Relaxed point defects in BaSr3Se2Te2 (R-3m)

Each is one defect in a periodic cell, named by the atoms that it adds and removes. Nearby atoms may have rearranged, and its site needn't be the most stable one. Unless it was free, the lattice is the bulk crystal's, which may come from another functional.

Rb in place of one Sr atom (Ba16RbSe32Sr47Te32, charge -1), relaxed in r2SCAN:
128
Lattice="9.3135 -16.1314 0 -9.3135 -16.1314 0 -9.3135 -5.3771 -15.2633" pbc="T T T"
Te -6.985 -25.538 -15.259
Te -9.311 -21.51 -15.258
Te -4.66 -21.511 -15.259
Sr -11.609 -14.773 -13.278
Sr -2.349 -14.776 -13.275
Sr -6.982 -6.757 -13.278
Sr -6.988 -30.931 -13.24
Ba -9.315 -26.889 -13.224
Sr -4.654 -26.887 -13.247
Sr -11.655 -22.852 -13.248
Sr -6.982 -22.855 -13.245
Sr -2.325 -22.854 -13.246
Ba -13.99 -18.809 -13.205
Sr -9.321 -18.811 -13.247
Ba -4.654 -18.818 -13.222
Sr 0.01 -18.811 -13.239
Sr -6.989 -14.79 -13.248
Ba -9.315 -10.754 -13.222
Sr -4.658 -10.751 -13.249
Se -0.136 -16.052 -11.558
Se -13.812 -16.042 -11.574
Se -6.983 -4.215 -11.574
Se -6.982 -28.23 -11.452
Se -11.646 -20.162 -11.457
Se -2.324 -20.167 -11.451
Se -9.293 -16.127 -11.452
Se -4.677 -16.127 -11.453
Se -6.985 -12.099 -11.451
Se -2.343 -12.084 -11.454
Se -4.652 -8.087 -11.452
Se -2.326 -28.218 -11.441
Se -9.313 -24.196 -11.45
Se -4.658 -24.196 -11.449
Se -0.009 -24.206 -11.441
Se -6.985 -20.165 -11.449
Rb -6.985 -33.606 -9.687
Sr -9.308 -29.606 -9.653
Ba -4.667 -29.599 -9.671
Sr -11.651 -25.542 -9.651
Sr -13.992 -21.501 -9.655
Ba -9.322 -21.504 -9.675
Ba 0.019 -21.488 -9.669
Sr -11.66 -17.462 -9.655
Sr -6.988 -17.468 -9.65
Sr -2.297 -17.464 -9.653
Ba -4.659 -13.442 -9.674
Sr -6.981 -25.549 -9.647
Sr -2.329 -25.54 -9.648
Sr -4.646 -21.507 -9.646
Sr -9.315 -13.448 -9.649
Sr -6.982 -9.407 -9.649
Te -4.646 -26.882 -7.647
Te -6.986 -22.851 -7.641
Te -2.325 -22.864 -7.646
Te -9.301 -18.813 -7.642
Te -4.669 -18.813 -7.641
Te -11.638 -14.778 -7.634
Te -6.985 -14.783 -7.625
Te -2.333 -14.784 -7.626
Te -9.311 -10.757 -7.625
Te -4.66 -10.757 -7.625
Te -0.012 -10.746 -7.642
Te -6.991 -6.731 -7.631
Te -2.328 -6.738 -7.641
Te -4.562 -2.743 -7.554
Te -0.105 -18.881 -7.543
Te 2.329 -14.666 -7.544
Sr -2.341 -28.234 -5.62
Ba -4.653 -24.199 -5.606
Sr -0.003 -24.187 -5.619
Sr -6.988 -20.157 -5.633
Sr -2.351 -20.18 -5.599
Sr 2.323 -20.152 -5.641
Ba -9.317 -16.134 -5.592
Sr -4.652 -16.131 -5.617
Ba 0.011 -16.138 -5.613
Sr 4.642 -16.135 -5.641
Sr -6.982 -12.101 -5.613
Sr -2.326 -12.104 -5.617
Sr 2.33 -12.072 -5.6
Ba -4.655 -8.064 -5.591
Sr -0.007 -8.066 -5.632
Sr -2.305 -4.047 -5.606
Se -6.986 -25.528 -3.817
Se -2.331 -25.541 -3.819
Se -9.304 -21.513 -3.821
Se -4.669 -21.513 -3.818
Se -0.001 -21.518 -3.803
Se -6.985 -17.476 -3.818
Se -2.332 -17.465 -3.806
Se 2.324 -17.474 -3.805
Se -9.313 -13.442 -3.819
Se -4.659 -13.441 -3.817
Se -0.01 -13.446 -3.806
Se 4.664 -13.438 -3.804
Se -6.985 -9.413 -3.818
Se -2.326 -9.41 -3.817
Se -4.655 -5.386 -3.803
Se -2.32 -1.341 -3.803
Sr -2.335 -30.919 -2.019
Sr -4.656 -26.895 -2.02
Ba -0.002 -26.884 -2.04
Sr -6.988 -22.85 -2.038
Sr -2.321 -22.849 -2.02
Sr 2.325 -22.847 -2.019
Sr -9.316 -18.821 -2.02
Ba -4.655 -18.815 -2.041
Sr -0.002 -18.824 -2.021
Ba 4.658 -18.821 -2.043
Sr -6.981 -14.785 -2.011
Sr -2.33 -14.786 -2.016
Sr 2.331 -14.784 -2.021
Sr -4.655 -10.758 -2.011
Ba -0.001 -10.759 -2.04
Sr -2.326 -6.718 -2.019
Te -4.669 -24.192 -0.022
Te 0.002 -24.185 -0.019
Te -6.987 -20.183 -0.022
Te -2.329 -20.164 -0.001
Te -9.324 -16.134 -0.019
Te -4.647 -16.119 -0.009
Te -6.982 -12.099 -0.002
Te -2.334 -12.114 -0.009
Te 2.328 -12.1 0.001
Te 6.976 -12.108 -0.018
Te -4.658 -8.055 -0.019
Te 0.018 -8.055 -0.022
Te -2.329 -4.032 -0.001
